Relaxed point defects in Cu2CdGeTe4 (I-42m)

Each is one defect in a periodic cell, named by the atoms that it adds and removes. Nearby atoms may have rearranged, and its site needn't be the most stable one. Unless it was free, the lattice is the bulk crystal's, which may come from another functional.

One interstitial O atom (Cd6Cu12Ge6OTe24, charge -2), loosely relaxed in r2SCAN+rVV10:
49
Lattice="3.0755 -9.2264 -5.957 3.0755 9.2264 -5.957 9.2264 -3.0755 5.957" pbc="T T T"
Cu 6.124 3.106 -8.924
Cu 6.18 -3.009 -8.799
Cu 9.175 -0.006 -8.844
Te 4.641 -1.419 -7.602
Te 7.505 1.429 -7.553
Te 4.668 4.708 -7.585
Te 7.593 -4.632 -7.468
Te 10.778 -1.497 -7.541
Ge 12.248 0.004 -5.963
Ge 6.13 6.142 -5.977
Ge 6.132 -6.167 -5.918
Cd 15.299 -3.117 -5.883
Ge 6.095 -0.059 -5.874
Cd 9.177 3.002 -5.922
Cd 9.272 -3.135 -5.696
Te 10.983 -4.922 -4.488
Te 4.559 1.509 -4.423
Te 4.702 -4.671 -4.3
Te 13.693 -1.432 -4.282
Te 10.853 1.436 -4.303
Te 7.551 4.685 -4.308
Te 4.699 7.59 -4.285
Te 7.548 -7.622 -4.245
Te 7.73 -1.309 -4.182
Cu 9.267 -6.127 -3.056
Cu 12.247 -3.222 -3.13
Cu 6.244 -3.041 -3.006
Cu 3.082 0.006 -2.982
Cu 5.928 3.148 -3.047
Cu 9.166 6.15 -2.961
Cu 9.337 0.132 -2.557
Te 10.632 -7.81 -1.662
Te 10.633 -1.889 -1.691
Te 4.534 -1.644 -1.656
Te 7.447 1.677 -1.663
Te 7.716 -4.637 -1.64
Te 1.606 1.55 -1.56
Te 10.667 4.543 -1.645
O 10.462 1.231 -1.241
Ge 9.58 2.509 -0.299
Cd 12.025 0.071 -0.095
Cd 12.285 -6.183 -0.05
Ge 9.168 -3.186 -0.004
Cd 6.08 -0.022 0.052
Te 10.697 -4.556 1.631
Te 7.76 -1.652 1.647
Te 10.74 1.594 1.917
Cu 9.221 -6.116 2.968
Cu 9.212 -0.083 3.062

One interstitial O atom (Cd6Cu12Ge6OTe24), loosely relaxed in r2SCAN+rVV10:
49
Lattice="3.0755 -9.2264 -5.957 3.0755 9.2264 -5.957 9.2264 -3.0755 5.957" pbc="T T T"
Cd 6.145 -0.015 -11.844
Cu 6.131 -3.086 -8.922
Cu 6.154 3.073 -8.914
Te 7.581 -4.699 -7.574
Te 4.675 -1.459 -7.601
Te 10.876 -1.478 -7.624
Te 7.603 1.428 -7.598
Te 4.709 4.671 -7.55
Cd 9.24 -3.052 -5.972
Ge 6.121 0.004 -5.96
Ge 12.291 -0.011 -5.962
Cd 9.208 3.068 -5.951
Ge 6.09 -6.069 -5.896
Te 7.52 -7.522 -4.31
Te 10.837 -4.701 -4.307
Te 4.604 -4.627 -4.321
Te 7.582 -1.451 -4.33
Te 13.744 -1.434 -4.297
Te 4.683 1.465 -4.316
Te 10.862 1.452 -4.323
Te 7.614 4.707 -4.304
Te 4.71 7.589 -4.274
Cu 6.171 -9.231 -2.972
Cu 9.215 -6.157 -2.989
Cu 6.144 -3.089 -3.008
Cu 12.301 -3.077 -2.981
Cu 3.036 0.008 -3.034
Cu 9.24 -0.028 -3.021
Cu 12.343 3.024 -2.954
Cu 6.13 3.101 -2.979
Cu 9.244 5.967 -2.799
Te 10.66 -7.795 -1.656
Te 7.733 -4.552 -1.673
Te 4.454 -1.667 -1.733
Te 7.819 1.646 -1.718
Te 10.651 -1.65 -1.647
Te 1.671 1.582 -1.549
Te 10.727 4.394 -1.514
Cd 5.842 0.307 -0.357
Cd 12.211 -6.104 -0.015
Ge 3.082 -3.053 0.022
Ge 9.119 -3.053 -0.027
Cd 12.254 -0.015 -0.002
Ge 9.192 3.003 0.075
O 6.403 -0.723 1.414
Te 10.585 -4.484 1.637
Te 10.664 1.569 1.706
Te 7.877 -1.788 1.964
Cu 9.297 -0.041 3.111

One interstitial O atom (Cd6Cu12Ge6OTe24, charge -1, atomic moments summing to 0.8 μB), loosely relaxed in r2SCAN+rVV10:
49
Lattice="3.0755 -9.2264 -5.957 3.0755 9.2264 -5.957 9.2264 -3.0755 5.957" pbc="T T T"
Cu 6.229 -3.016 -8.827
Cu 9.207 -0.017 -8.849
Te 10.825 -1.499 -7.563
Te 7.561 1.437 -7.56
Te 4.658 4.68 -7.604
Te 7.613 -4.64 -7.463
Te 4.731 -1.444 -7.539
Ge 6.102 6.128 -5.981
Ge 6.133 -6.171 -5.917
Cd 15.294 -3.141 -5.925
Ge 6.137 0.023 -5.862
Ge 12.271 -0.011 -5.95
Cd 9.2 3.028 -5.912
Cd 9.336 -3.121 -5.751
Te 10.989 -4.911 -4.443
Te 4.535 1.516 -4.432
Te 4.711 -4.673 -4.296
Te 13.735 -1.446 -4.29
Te 10.849 1.422 -4.294
Te 7.566 4.712 -4.325
Te 4.713 7.611 -4.305
Te 7.56 -7.605 -4.235
Te 7.709 -1.349 -4.188
Cu 12.346 -3.252 -3.1
Cu 5.922 3.181 -3.11
Cu 3.076 -6.135 -2.967
Cu 9.266 -6.123 -3.02
Cu 6.211 -3.041 -2.967
Cu 3.07 0.008 -2.987
Cu 9.214 6.15 -2.988
Cu 9.205 0.17 -2.552
Te 10.665 -1.908 -1.737
Te 10.645 4.491 -1.656
Te 10.647 -7.803 -1.641
Te 7.727 -4.614 -1.63
Te 4.498 -1.651 -1.648
Te 1.607 1.558 -1.57
Te 7.332 1.687 -1.65
O 10.216 1.143 -1.17
Ge 9.454 2.556 -0.257
Cd 11.993 0.067 -0.15
Cd 12.29 -6.174 -0.021
Ge 9.191 -3.164 -0.013
Cd 6.042 -0.075 0.093
Te 10.683 -4.551 1.633
Te 7.799 -1.632 1.641
Te 10.771 1.61 1.878
Cu 9.22 -6.136 2.967
Cu 9.24 -0.044 3.056
